Relaxed structures from a DFT study of the reaction N-H* + SiH(NMe2)3 → N-SiH(NMe2)2* + HNMe2 (first ligand exchange) on Si(100)-(2×1), with one NH2 and one H on each dimer, and every NH2 on the same side of the row

They can include metastable forms, forms that only their symmetry keeps from distorting, and reference structures, such as a clean host or a free molecule. Many lattices were held, and may come from another functional. Learned potentials proposed many of the starting structures, and made any amorphous part.

A slab (6 C, 47 H, 7 N and 57 Si atoms), relaxed in r2SCAN+rVV10 with the first 32 atoms held:
117
Lattice="10.8715 0 0 0 10.8715 0 0 0 30" pbc="T T F"
H 0.806 0.806 6.006
H 6.239 0.804 6
H 1.912 1.912 6.006
H 7.35 1.914 6
H 3.524 3.524 6.006
H 8.957 3.522 6
H 4.63 4.63 6.006
H 10.068 4.632 6
H 0.804 6.239 6
H 6.242 6.242 6.006
H 7.348 7.348 6.006
H 1.914 7.35 6
H 3.522 8.957 6
H 8.959 8.959 6.006
H 4.632 10.068 6
H 10.066 10.066 6.006
Si 0 0 6.928
Si 5.436 0 6.928
Si 2.718 2.718 6.928
Si 8.154 2.718 6.928
Si 0 5.436 6.928
Si 5.436 5.436 6.928
Si 2.718 8.154 6.928
Si 8.154 8.154 6.928
Si 4.077 1.359 8.287
Si 9.513 1.359 8.287
Si 1.359 4.077 8.287
Si 6.795 4.077 8.287
Si 4.077 6.795 8.287
Si 9.513 6.795 8.287
Si 1.359 9.513 8.287
Si 6.795 9.513 8.287
Si 8.131 0.023 9.644
Si 5.462 2.694 9.64
Si 10.848 2.741 9.643
Si 8.176 5.412 9.642
Si 2.696 5.46 9.643
Si 0.023 8.133 9.642
Si 5.414 8.176 9.644
Si 2.74 10.848 9.642
Si 1.358 1.357 10.917
Si 4.084 4.079 10.911
Si 6.796 6.793 10.919
Si 9.513 9.512 10.919
Si 6.796 1.36 11.082
Si 9.509 4.075 11.081
Si 1.359 6.799 11.08
Si 4.075 9.511 11.081
Si 2.731 2.713 12.219
Si 5.44 5.432 12.237
Si 8.161 8.146 12.235
Si 0 10.87 12.238
Si 8.159 2.71 12.486
Si 0.006 5.431 12.471
Si 2.723 8.149 12.484
Si 5.441 10.865 12.477
Si 9.6 1.288 13.736
Si 4.009 1.432 13.716
Si 1.455 4.006 13.696
Si 6.722 4.144 13.727
Si 4.164 6.722 13.73
Si 9.448 6.861 13.725
Si 6.884 9.441 13.719
Si 1.287 9.586 13.725
Si 2.21 0.517 14.93
Si 4.922 3.224 14.939
Si 7.647 5.94 14.936
Si 10.361 8.663 14.939
Si 0.516 2.255 14.958
Si 3.226 4.945 14.966
Si 5.957 7.667 14.964
Si 8.661 10.384 14.97
H 2.637 0.114 16.307
H 5.302 2.843 16.338
H 8.025 5.564 16.337
H 10.743 8.284 16.339
N 0.204 2.876 16.54
H 10.573 3.751 16.607
N 2.901 5.442 16.604
N 5.651 8.17 16.61
N 8.303 10.857 16.609
H 7.935 0.919 16.743
H 2.396 6.316 16.705
H 5.102 9.017 16.71
H 2.477 4.746 17.212
H 5.257 7.457 17.215
H 7.76 10.195 17.153
H 10.868 2.283 17.337
H 1.338 0.261 18.059
H 2.701 2.252 18.055
H 0.349 5.512 18.431
H 10.509 0.073 18.509
C 0.635 0.327 18.893
H 10.477 3.994 18.976
H 4.624 1.428 19.086
C 0.293 4.79 19.261
H 2.619 6.078 19.292
Si 2.088 2.618 19.357
N 0.645 1.67 19.458
N 1.597 4.25 19.589
H 0.916 10.433 19.635
C 2.514 5.281 20.041
H 10.735 5.322 20.123
C 4.566 1.61 20.162
H 3.503 4.857 20.222
H 9.577 1.608 20.279
H 5.456 2.189 20.455
N 3.351 2.325 20.482
C 10.616 1.787 20.589
H 4.622 0.639 20.678
H 10.672 2.787 21.025
H 2.158 5.745 20.973
H 10.851 1.057 21.381
C 3.21 2.61 21.893
H 2.284 3.161 22.08
H 4.045 3.226 22.262
H 3.189 1.691 22.498

A slab (6 C, 47 H, 7 N and 57 Si atoms), relaxed in r2SCAN+rVV10 with the first 32 atoms held:
117
Lattice="10.8715 0 0 0 10.8715 0 0 0 30" pbc="T T F"
H 0.806 0.806 6.006
H 6.239 0.804 6
H 1.912 1.912 6.006
H 7.35 1.914 6
H 3.524 3.524 6.006
H 8.957 3.522 6
H 4.63 4.63 6.006
H 10.068 4.632 6
H 0.804 6.239 6
H 6.242 6.242 6.006
H 7.348 7.348 6.006
H 1.914 7.35 6
H 3.522 8.957 6
H 8.959 8.959 6.006
H 4.632 10.068 6
H 10.066 10.066 6.006
Si 0 0 6.928
Si 5.436 0 6.928
Si 2.718 2.718 6.928
Si 8.154 2.718 6.928
Si 0 5.436 6.928
Si 5.436 5.436 6.928
Si 2.718 8.154 6.928
Si 8.154 8.154 6.928
Si 4.077 1.359 8.287
Si 9.513 1.359 8.287
Si 1.359 4.077 8.287
Si 6.795 4.077 8.287
Si 4.077 6.795 8.287
Si 9.513 6.795 8.287
Si 1.359 9.513 8.287
Si 6.795 9.513 8.287
Si 8.134 0.024 9.641
Si 5.456 2.698 9.645
Si 10.85 2.742 9.649
Si 8.187 5.404 9.636
Si 2.694 5.455 9.642
Si 0.025 8.127 9.643
Si 5.411 8.18 9.639
Si 2.731 10.86 9.643
Si 1.359 1.371 10.94
Si 4.066 4.071 10.926
Si 6.803 6.787 10.89
Si 9.52 9.517 10.914
Si 6.807 1.368 11.076
Si 9.519 4.078 11.094
Si 1.35 6.775 11.081
Si 4.067 9.521 11.068
Si 0.001 -0.001 12.249
Si 5.456 5.428 12.206
Si 8.168 8.13 12.204
Si 2.71 2.731 12.277
Si 2.714 8.142 12.45
Si 5.439 0.01 12.452
Si 8.165 2.719 12.496
Si 0.012 5.413 12.515
Si 6.875 9.433 13.649
Si 4.032 1.437 13.728
Si 6.719 4.156 13.724
Si 4.177 6.732 13.66
Si 9.437 6.863 13.726
Si 1.289 9.56 13.71
Si 9.6 1.289 13.759
Si 1.433 3.993 13.816
Si 2.25 0.464 14.901
Si 7.623 5.964 14.93
Si 5.94 7.691 14.92
Si 10.344 8.671 14.93
Si 8.616 10.369 14.923
Si 0.529 2.147 15.039
Si 4.921 3.255 14.952
Si 3.248 5.017 14.967
H 2.628 0.066 16.297
H 5.333 2.875 16.341
H 7.962 5.606 16.342
H 10.711 8.299 16.331
N 3.002 5.758 16.521
H 2.787 6.747 16.486
N 8.103 10.82 16.542
H 7.619 0.84 16.592
N 5.627 8.242 16.554
H 5.017 9.05 16.625
N 0.174 2.401 16.725
H 2.574 3.064 16.968
H 10.194 4.756 16.977
H 7.508 10.117 16.977
H 10.218 1.95 17.104
H 2.391 5.3 17.191
H 5.287 7.527 17.19
H 0.097 6.261 17.514
Si 1.36 2.981 17.839
C 10.606 5.275 17.842
H 0.879 10.146 18.011
H 9.49 10.804 18.083
H 3.661 1.46 18.223
N 0.801 4.493 18.439
H 9.79 5.448 18.56
H 10.796 8.828 18.742
C 0.244 9.88 18.862
N 10.012 10.816 18.959
C 3.127 1.306 19.163
N 1.905 2.083 19.181
H 2.934 0.229 19.273
H 1.783 6.16 19.293
C 1.411 5.162 19.573
H 0.858 9.93 19.768
H 8.241 0.276 20.023
H 3.792 1.61 19.986
H 2.251 4.58 19.956
H 8.732 9.435 19.995
C 9.103 10.476 20.039
C 1.197 2.03 20.444
H 0.281 2.621 20.392
H 0.687 5.302 20.389
H 0.911 1.004 20.702
H 9.606 10.602 21.004
H 1.822 2.427 21.259

A slab (6 C, 47 H, 7 N and 57 Si atoms), relaxed in r2SCAN+rVV10 with the first 32 atoms held:
117
Lattice="10.8715 0 0 0 10.8715 0 0 0 30" pbc="T T F"
H 0.806 0.806 6.005
H 6.239 0.804 6
H 1.912 1.912 6.005
H 7.35 1.914 6
H 3.524 3.524 6.005
H 8.957 3.522 6
H 4.63 4.63 6.005
H 10.068 4.632 6
H 0.804 6.239 6
H 6.242 6.242 6.005
H 7.348 7.348 6.005
H 1.914 7.35 6
H 3.522 8.957 6
H 8.959 8.959 6.005
H 4.632 10.068 6
H 10.066 10.066 6.005
Si 0 0 6.928
Si 5.436 0 6.928
Si 2.718 2.718 6.928
Si 8.154 2.718 6.928
Si 0 5.436 6.928
Si 5.436 5.436 6.928
Si 2.718 8.154 6.928
Si 8.154 8.154 6.928
Si 4.077 1.359 8.287
Si 9.513 1.359 8.287
Si 1.359 4.077 8.287
Si 6.795 4.077 8.287
Si 4.077 6.795 8.287
Si 9.513 6.795 8.287
Si 1.359 9.513 8.287
Si 6.795 9.513 8.287
Si 8.13 0.023 9.641
Si 5.457 2.699 9.643
Si 10.85 2.74 9.642
Si 8.174 5.414 9.643
Si 2.694 5.461 9.642
Si 0.024 8.131 9.642
Si 5.411 8.178 9.642
Si 2.74 10.848 9.643
Si 1.359 1.357 10.919
Si 4.077 4.084 10.919
Si 6.79 6.797 10.917
Si 9.512 9.512 10.914
Si 6.793 1.359 11.077
Si 9.512 4.077 11.077
Si 1.362 6.797 11.081
Si 4.073 9.51 11.083
Si 2.724 2.716 12.23
Si 5.433 5.444 12.242
Si 8.155 8.151 12.229
Si 0 10.865 12.233
Si 8.158 2.711 12.473
Si 0.008 5.431 12.473
Si 2.725 8.145 12.491
Si 5.439 10.864 12.474
Si 9.6 1.294 13.721
Si 4.01 1.428 13.716
Si 1.453 4.013 13.717
Si 6.725 4.146 13.711
Si 9.442 6.862 13.71
Si 6.886 9.449 13.719
Si 1.284 9.58 13.726
Si 4.171 6.735 13.756
Si 2.204 0.516 14.919
Si 4.936 3.221 14.928
Si 7.652 5.935 14.924
Si 10.349 8.659 14.928
Si 0.515 2.242 14.954
Si 3.237 4.944 14.974
Si 5.981 7.676 14.982
Si 8.67 10.391 14.962
H 2.593 0.148 16.312
H 5.345 2.844 16.317
H 8.037 5.555 16.322
H 10.692 8.264 16.33
N 0.191 2.743 16.597
N 2.896 5.412 16.62
N 5.767 8.177 16.634
N 8.355 10.866 16.615
H 7.801 0.837 16.727
H 10.543 3.609 16.691
H 2.45 6.314 16.739
H 5.299 9.06 16.809
H 2.154 8.615 17.016
H 10.627 2.039 17.185
H 2.403 4.723 17.18
H 7.945 10.137 17.19
H 5.429 7.482 17.289
H 0.646 10.604 17.621
H 4.612 0.15 17.69
H 3.458 2.392 17.773
C 2.353 8.59 18.102
H 3.318 8.102 18.262
H 1.576 7.963 18.563
C 1.053 10.552 18.643
N 2.354 9.916 18.681
C 3.257 2.592 18.83
H 2.198 2.885 18.913
Si 3.833 10.755 18.939
H 1.117 0.697 19.038
H 3.871 3.454 19.132
H 0.327 9.99 19.249
H 6.553 10.641 19.183
N 3.567 1.426 19.629
H 6.78 8.969 19.73
N 4.81 9.713 19.881
C 6.243 9.907 19.933
H 4.756 7.763 20.683
H 3.235 8.677 20.786
C 4.322 8.76 20.853
H 6.574 10.277 20.916
C 3.318 1.602 21.042
H 2.253 1.787 21.262
H 3.888 2.456 21.434
H 3.626 0.71 21.594
H 4.581 9.056 21.882

A slab (6 C, 47 H, 7 N and 57 Si atoms), relaxed in r2SCAN+rVV10 with the first 32 atoms held:
117
Lattice="10.8715 0 0 0 10.8715 0 0 0 30" pbc="T T F"
H 0.806 0.806 6.005
H 6.239 0.804 6
H 1.912 1.912 6.005
H 7.35 1.914 6
H 3.524 3.524 6.005
H 8.957 3.522 6
H 4.63 4.63 6.005
H 10.068 4.632 6
H 0.804 6.239 6
H 6.242 6.242 6.005
H 7.348 7.348 6.005
H 1.914 7.35 6
H 3.522 8.957 6
H 8.959 8.959 6.005
H 4.632 10.068 6
H 10.066 10.066 6.005
Si 0 0 6.928
Si 5.436 0 6.928
Si 2.718 2.718 6.928
Si 8.154 2.718 6.928
Si 0 5.436 6.928
Si 5.436 5.436 6.928
Si 2.718 8.154 6.928
Si 8.154 8.154 6.928
Si 4.077 1.359 8.287
Si 9.513 1.359 8.287
Si 1.359 4.077 8.287
Si 6.795 4.077 8.287
Si 4.077 6.795 8.287
Si 9.513 6.795 8.287
Si 1.359 9.513 8.287
Si 6.795 9.513 8.287
Si 8.131 0.024 9.642
Si 5.459 2.698 9.643
Si 10.849 2.739 9.643
Si 8.174 5.411 9.641
Si 2.696 5.46 9.642
Si 0.025 8.132 9.642
Si 5.412 8.177 9.641
Si 2.737 10.848 9.643
Si 1.355 1.355 10.922
Si 4.079 4.082 10.919
Si 6.788 6.79 10.913
Si 9.515 9.515 10.916
Si 6.798 1.363 11.079
Si 9.51 4.072 11.078
Si 1.362 6.796 11.08
Si 4.073 9.509 11.079
Si 2.727 2.711 12.226
Si 5.433 5.441 12.246
Si 8.163 8.138 12.216
Si 10.866 10.87 12.249
Si 8.16 2.712 12.487
Si 0.006 5.425 12.468
Si 2.728 8.144 12.487
Si 5.439 10.868 12.467
Si 4.017 1.43 13.716
Si 1.452 4.008 13.707
Si 6.722 4.147 13.723
Si 9.446 6.857 13.708
Si 6.881 9.434 13.688
Si 1.286 9.572 13.723
Si 9.593 1.292 13.753
Si 4.165 6.731 13.757
Si 2.217 0.504 14.913
Si 4.931 3.222 14.938
Si 7.652 5.94 14.929
Si 10.346 8.661 14.917
Si 0.539 2.231 14.958
Si 3.228 4.937 14.97
Si 5.977 7.68 14.971
Si 8.627 10.377 14.951
H 2.593 0.145 16.313
H 5.323 2.845 16.33
H 8.035 5.57 16.33
H 10.69 8.265 16.32
N 8.025 10.811 16.519
N 0.304 2.725 16.621
N 2.862 5.389 16.617
N 5.763 8.23 16.613
H 2.407 6.288 16.729
H 5.22 9.077 16.749
H 10.481 3.441 16.798
H 2.173 8.588 17.033
H 7.512 10.085 17.009
H 2.335 4.693 17.137
H 8.621 0.452 17.155
H 0.222 1.992 17.314
H 5.468 7.54 17.295
H 0.663 10.553 17.649
H 4.554 0.273 17.736
H 3.647 2.514 18.017
C 2.374 8.546 18.118
H 3.343 8.067 18.269
H 1.603 7.904 18.57
N 2.36 9.864 18.72
C 1.053 10.483 18.679
C 3.291 2.606 19.047
H 2.231 2.911 19.009
Si 3.818 10.748 18.969
H 1.102 0.618 19.104
H 6.539 10.7 19.054
H 0.324 9.899 19.26
H 3.853 3.421 19.525
H 6.852 9.015 19.512
N 3.475 1.358 19.757
N 4.869 9.68 19.8
C 6.297 9.924 19.786
H 4.927 7.71 20.552
H 3.382 8.563 20.758
C 4.467 8.686 20.77
H 6.664 10.261 20.767
C 3.03 1.396 21.132
H 1.949 1.602 21.22
H 3.229 0.44 21.623
H 3.558 2.18 21.694
H 4.77 8.966 21.792

A slab (6 C, 47 H, 7 N and 57 Si atoms), relaxed in r2SCAN+rVV10 with the first 32 atoms held:
117
Lattice="10.8715 0 0 0 10.8715 0 0 0 30" pbc="T T F"
H 0.806 0.806 6.005
H 6.239 0.804 6
H 1.912 1.912 6.005
H 7.35 1.914 6
H 3.524 3.524 6.005
H 8.957 3.522 6
H 4.63 4.63 6.005
H 10.068 4.632 6
H 0.804 6.239 6
H 6.242 6.242 6.005
H 7.348 7.348 6.005
H 1.914 7.35 6
H 3.522 8.957 6
H 8.959 8.959 6.005
H 4.632 10.068 6
H 10.066 10.066 6.005
Si 0 0 6.928
Si 5.436 0 6.928
Si 2.718 2.718 6.928
Si 8.154 2.718 6.928
Si 0 5.436 6.928
Si 5.436 5.436 6.928
Si 2.718 8.154 6.928
Si 8.154 8.154 6.928
Si 4.077 1.359 8.287
Si 9.513 1.359 8.287
Si 1.359 4.077 8.287
Si 6.795 4.077 8.287
Si 4.077 6.795 8.287
Si 9.513 6.795 8.287
Si 1.359 9.513 8.287
Si 6.795 9.513 8.287
Si 8.131 0.023 9.643
Si 5.461 2.696 9.641
Si 10.847 2.741 9.644
Si 8.176 5.411 9.64
Si 2.696 5.46 9.642
Si 0.022 8.134 9.642
Si 5.412 8.176 9.644
Si 2.738 10.849 9.641
Si 1.357 1.356 10.918
Si 4.081 4.078 10.914
Si 6.795 6.79 10.915
Si 9.516 9.518 10.92
Si 6.798 1.362 11.08
Si 9.508 4.076 11.082
Si 1.36 6.798 11.078
Si 4.072 9.513 11.081
Si 10.87 0.005 12.247
Si 2.728 2.711 12.223
Si 5.443 5.428 12.238
Si 8.166 8.14 12.224
Si 5.438 -0.001 12.473
Si 8.162 2.708 12.487
Si 0.006 5.433 12.471
Si 2.716 8.154 12.485
Si 9.597 1.292 13.749
Si 4.006 1.43 13.721
Si 1.449 4.005 13.698
Si 6.727 4.141 13.729
Si 4.159 6.723 13.721
Si 9.446 6.861 13.722
Si 6.872 9.426 13.695
Si 1.281 9.586 13.735
Si 2.212 0.51 14.939
Si 4.917 3.229 14.936
Si 7.641 5.949 14.924
Si 10.349 8.667 14.944
Si 0.531 2.247 14.97
Si 3.22 4.952 14.957
Si 5.928 7.672 14.956
Si 8.623 10.371 14.951
H 2.604 0.133 16.333
H 5.278 2.845 16.339
H 8.021 5.581 16.327
H 10.723 8.272 16.34
H 7.059 0.235 16.535
N 5.42 8.207 16.527
N 7.99 10.702 16.549
N 0.286 2.821 16.592
N 2.872 5.459 16.592
H 10.586 3.652 16.686
H 2.38 6.342 16.675
H 4.921 7.534 17.097
H 6.114 8.697 17.081
H 8.56 0.376 17.189
H 2.386 4.767 17.155
H 0.068 2.172 17.349
H 7.714 2.663 17.301
H 0.327 10.411 17.779
H 8.751 3.765 18.222
C 7.922 3.058 18.306
H 2.054 1.287 18.407
H 7.034 3.624 18.626
H 6.688 0.678 18.723
H 9.728 10.322 18.768
C 10.792 10.572 18.788
N 0.119 1.075 19.215
N 8.244 2.011 19.259
C 1.524 1.424 19.357
H 0.421 9.852 19.455
C 7.105 1.182 19.605
H 1.624 2.473 19.649
H 6.296 1.782 20.05
Si 9.768 1.964 20.044
H 10.292 3.36 20.025
H 2.03 0.805 20.115
H 7.4 0.415 20.323
H 0.302 0.043 21.579
N 9.505 1.308 21.606
H 7.862 2.565 21.953
C 10.434 0.429 22.282
C 8.51 1.871 22.495
H 9.91 10.442 22.726
H 7.874 1.087 22.931
H 0.099 0.942 23.096
H 8.974 2.421 23.328

A slab (6 C, 47 H, 7 N and 57 Si atoms), relaxed in r2SCAN+rVV10 with the first 32 atoms held:
117
Lattice="10.8715 0 0 0 10.8715 0 0 0 30" pbc="T T F"
H 0.806 0.806 6.006
H 6.239 0.804 6
H 1.912 1.912 6.006
H 7.35 1.914 6
H 3.524 3.524 6.006
H 8.957 3.522 6
H 4.63 4.63 6.006
H 10.068 4.632 6
H 0.804 6.239 6
H 6.242 6.242 6.006
H 7.348 7.348 6.006
H 1.914 7.35 6
H 3.522 8.957 6
H 8.959 8.959 6.006
H 4.632 10.068 6
H 10.066 10.066 6.006
Si 0 0 6.928
Si 5.436 0 6.928
Si 2.718 2.718 6.928
Si 8.154 2.718 6.928
Si 0 5.436 6.928
Si 5.436 5.436 6.928
Si 2.718 8.154 6.928
Si 8.154 8.154 6.928
Si 4.077 1.359 8.287
Si 9.513 1.359 8.287
Si 1.359 4.077 8.287
Si 6.795 4.077 8.287
Si 4.077 6.795 8.287
Si 9.513 6.795 8.287
Si 1.359 9.513 8.287
Si 6.795 9.513 8.287
Si 8.131 0.025 9.644
Si 5.462 2.697 9.641
Si 10.847 2.741 9.644
Si 8.176 5.41 9.64
Si 2.696 5.459 9.644
Si 0.024 8.134 9.642
Si 5.413 8.176 9.642
Si 2.736 10.85 9.642
Si 1.355 1.357 10.921
Si 4.082 4.078 10.917
Si 6.793 6.788 10.913
Si 9.518 9.519 10.919
Si 6.799 1.366 11.083
Si 9.507 4.074 11.082
Si 1.359 6.797 11.08
Si 4.073 9.513 11.076
Si 2.728 2.71 12.225
Si 5.44 5.432 12.242
Si 8.167 8.137 12.215
Si 10.87 0.005 12.252
Si 5.438 -0.001 12.468
Si 8.16 2.716 12.496
Si 0.003 5.428 12.472
Si 2.723 8.15 12.48
Si 4.012 1.43 13.721
Si 1.453 4.007 13.7
Si 6.721 4.148 13.74
Si 4.164 6.731 13.729
Si 9.448 6.865 13.717
Si 6.883 9.434 13.68
Si 1.288 9.578 13.727
Si 9.6 1.3 13.757
Si 2.216 0.505 14.931
Si 4.915 3.228 14.944
Si 7.645 5.957 14.935
Si 10.351 8.671 14.927
Si 8.621 10.388 14.944
Si 0.541 2.247 14.974
Si 3.225 4.952 14.957
Si 5.957 7.685 14.952
H 2.606 0.125 16.33
H 5.264 2.849 16.348
H 8.027 5.605 16.34
H 10.726 8.273 16.324
N 7.978 10.853 16.48
N 0.31 2.815 16.6
N 2.879 5.436 16.599
N 5.659 8.238 16.587
H 10.647 3.671 16.694
H 2.399 6.323 16.702
H 5.072 9.064 16.655
H 7.465 10.141 16.989
H 8.498 0.578 17.113
H 7.786 2.853 17.051
H 2.393 4.737 17.153
H 5.3 7.537 17.226
H 0.037 2.168 17.341
H 0.228 10.369 17.885
C 7.94 3.227 18.074
H 8.817 3.879 18.073
H 6.501 0.995 18.306
H 7.067 3.846 18.329
H 1.92 1.25 18.537
H 9.57 10.328 18.778
C 10.633 10.572 18.86
N 8.11 2.146 19.031
N 10.814 1.089 19.244
C 6.888 1.395 19.251
C 1.34 1.435 19.45
H 0.211 9.879 19.589
H 6.099 2.03 19.683
H 1.434 2.495 19.698
H 7.072 0.564 19.936
Si 9.546 2.017 19.96
H 10.137 3.385 20.014
H 1.797 0.847 20.262
N 9.102 1.343 21.474
H 10.768 0.079 21.625
H 7.439 2.61 21.664
C 9.967 0.478 22.249
C 8.03 1.915 22.265
H 7.354 1.134 22.643
H 9.402 10.5 22.659
H 10.426 1.008 23.098
H 8.419 2.465 23.135

A slab (28 H, 4 N and 56 Si atoms), relaxed in r2SCAN+rVV10 with the first 32 atoms held:
88
Lattice="10.8715 0 0 0 10.8715 0 0 0 30" pbc="T T F"
H 0.806 0.806 6.006
H 6.239 0.804 6
H 1.912 1.912 6.006
H 7.35 1.914 6
H 3.524 3.524 6.006
H 8.957 3.522 6
H 4.63 4.63 6.006
H 10.068 4.632 6
H 0.804 6.239 6
H 6.242 6.242 6.006
H 7.348 7.348 6.006
H 1.914 7.35 6
H 3.522 8.957 6
H 8.959 8.959 6.006
H 4.632 10.068 6
H 10.066 10.066 6.006
Si 0 0 6.928
Si 5.436 0 6.928
Si 2.718 2.718 6.928
Si 8.154 2.718 6.928
Si 0 5.436 6.928
Si 5.436 5.436 6.928
Si 2.718 8.154 6.928
Si 8.154 8.154 6.928
Si 4.077 1.359 8.287
Si 9.513 1.359 8.287
Si 1.359 4.077 8.287
Si 6.795 4.077 8.287
Si 4.077 6.795 8.287
Si 9.513 6.795 8.287
Si 1.359 9.513 8.287
Si 6.795 9.513 8.287
Si 8.131 0.023 9.643
Si 5.455 2.696 9.643
Si 10.849 2.741 9.643
Si 8.179 5.413 9.641
Si 2.695 5.458 9.644
Si 0.024 8.128 9.641
Si 5.414 8.177 9.642
Si 2.74 10.852 9.643
Si 1.361 1.364 10.921
Si 4.073 4.075 10.922
Si 6.797 6.795 10.915
Si 9.513 9.509 10.915
Si 6.794 1.361 11.079
Si 9.515 4.078 11.08
Si 1.357 6.791 11.082
Si 4.076 9.513 11.077
Si 2.712 2.723 12.249
Si 5.443 5.431 12.23
Si 8.161 8.147 12.235
Si 0.009 10.862 12.227
Si 8.158 2.717 12.475
Si 0.009 5.423 12.487
Si 2.725 8.147 12.473
Si 5.437 10.868 12.476
Si 9.588 1.276 13.705
Si 4.007 1.43 13.724
Si 6.728 4.149 13.723
Si 4.167 6.727 13.713
Si 9.446 6.861 13.722
Si 6.877 9.44 13.716
Si 1.289 9.573 13.718
Si 1.435 4.003 13.759
Si 2.211 0.499 14.93
Si 4.935 3.222 14.935
Si 7.643 5.947 14.936
Si 10.355 8.667 14.923
Si 0.486 2.186 14.964
Si 3.254 4.95 14.962
Si 5.949 7.67 14.962
Si 8.64 10.391 14.956
H 2.58 0.129 16.335
H 5.296 2.857 16.341
H 8.018 5.568 16.336
H 10.74 8.29 16.322
N 8.127 0.06 16.519
N 10.821 2.419 16.613
N 3.029 5.457 16.62
N 5.621 8.194 16.593
H 5.121 9.072 16.674
H 10.076 3.092 16.754
H 2.369 6.207 16.789
H 8.803 0.594 17.054
H 7.647 10.261 17.107
H 5.17 7.506 17.188
H 0.662 2.562 17.318
H 2.894 4.732 17.314

A slab (4 C, 40 H, 6 N and 57 Si atoms), relaxed in r2SCAN+rVV10 with the first 32 atoms held:
107
Lattice="10.8715 0 0 0 10.8715 0 0 0 30" pbc="T T F"
H 0.806 0.806 6.005
H 6.239 0.804 6
H 1.912 1.912 6.005
H 7.35 1.914 6
H 3.524 3.524 6.005
H 8.957 3.522 6
H 4.63 4.63 6.005
H 10.068 4.632 6
H 0.804 6.239 6
H 6.242 6.242 6.005
H 7.348 7.348 6.005
H 1.914 7.35 6
H 3.522 8.957 6
H 8.959 8.959 6.005
H 4.632 10.068 6
H 10.066 10.066 6.005
Si 0 0 6.928
Si 5.436 0 6.928
Si 2.718 2.718 6.928
Si 8.154 2.718 6.928
Si 0 5.436 6.928
Si 5.436 5.436 6.928
Si 2.718 8.154 6.928
Si 8.154 8.154 6.928
Si 4.077 1.359 8.287
Si 9.513 1.359 8.287
Si 1.359 4.077 8.287
Si 6.795 4.077 8.287
Si 4.077 6.795 8.287
Si 9.513 6.795 8.287
Si 1.359 9.513 8.287
Si 6.795 9.513 8.287
Si 8.129 0.022 9.64
Si 5.452 2.697 9.643
Si 10.85 2.742 9.644
Si 8.182 5.412 9.639
Si 2.694 5.457 9.644
Si 0.024 8.124 9.64
Si 5.414 8.178 9.642
Si 2.74 10.854 9.642
Si 1.364 1.367 10.923
Si 4.066 4.072 10.926
Si 6.802 6.795 10.909
Si 9.51 9.503 10.907
Si 6.791 1.36 11.075
Si 9.519 4.081 11.083
Si 1.357 6.789 11.083
Si 4.074 9.516 11.078
Si 5.452 5.426 12.216
Si 8.163 8.143 12.235
Si 0.007 10.854 12.211
Si 2.708 2.724 12.267
Si 5.434 0.003 12.478
Si 8.16 2.712 12.465
Si 0.015 5.423 12.498
Si 2.72 8.15 12.472
Si 9.59 1.263 13.683
Si 4.006 1.431 13.74
Si 6.732 4.144 13.71
Si 4.172 6.721 13.688
Si 9.447 6.859 13.73
Si 6.866 9.435 13.709
Si 1.288 9.585 13.714
Si 1.434 4.005 13.787
Si 2.206 0.502 14.941
Si 4.936 3.237 14.936
Si 7.634 5.949 14.92
Si 5.922 7.668 14.948
Si 10.362 8.671 14.93
Si 8.64 10.363 14.947
Si 0.463 2.183 14.972
Si 3.252 4.98 14.971
H 2.586 0.071 16.317
H 5.353 2.87 16.327
H 7.986 5.568 16.325
H 10.739 8.322 16.338
H 9.641 2.532 16.516
N 5.402 8.186 16.522
N 10.653 2.453 16.56
N 2.993 5.602 16.577
H 2.691 6.571 16.596
N 8.113 10.67 16.585
H 7.278 0.363 16.689
H 10.538 5.091 16.746
H 4.975 7.476 17.108
H 6.075 8.725 17.056
H 8.815 0.119 17.242
H 2.379 5.057 17.187
H 0.457 6.336 17.724
H 3.7 1.512 17.806
C 10.806 5.373 17.767
H 3.218 3.194 18.081
Si 0.393 2.692 18.151
H 9.879 5.529 18.34
N 0.799 4.361 18.366
H 2.1 10.561 18.42
C 3.14 2.18 18.476
N 1.756 1.77 18.589
H 10.144 2.257 19.039
C 1.608 0.415 19.084
H 0.552 0.142 19.156
H 3.638 2.157 19.458
H 1.92 5.679 19.568
C 1.291 4.785 19.671
H 2.054 0.31 20.084
H 1.893 3.997 20.127
H 0.47 5.033 20.361
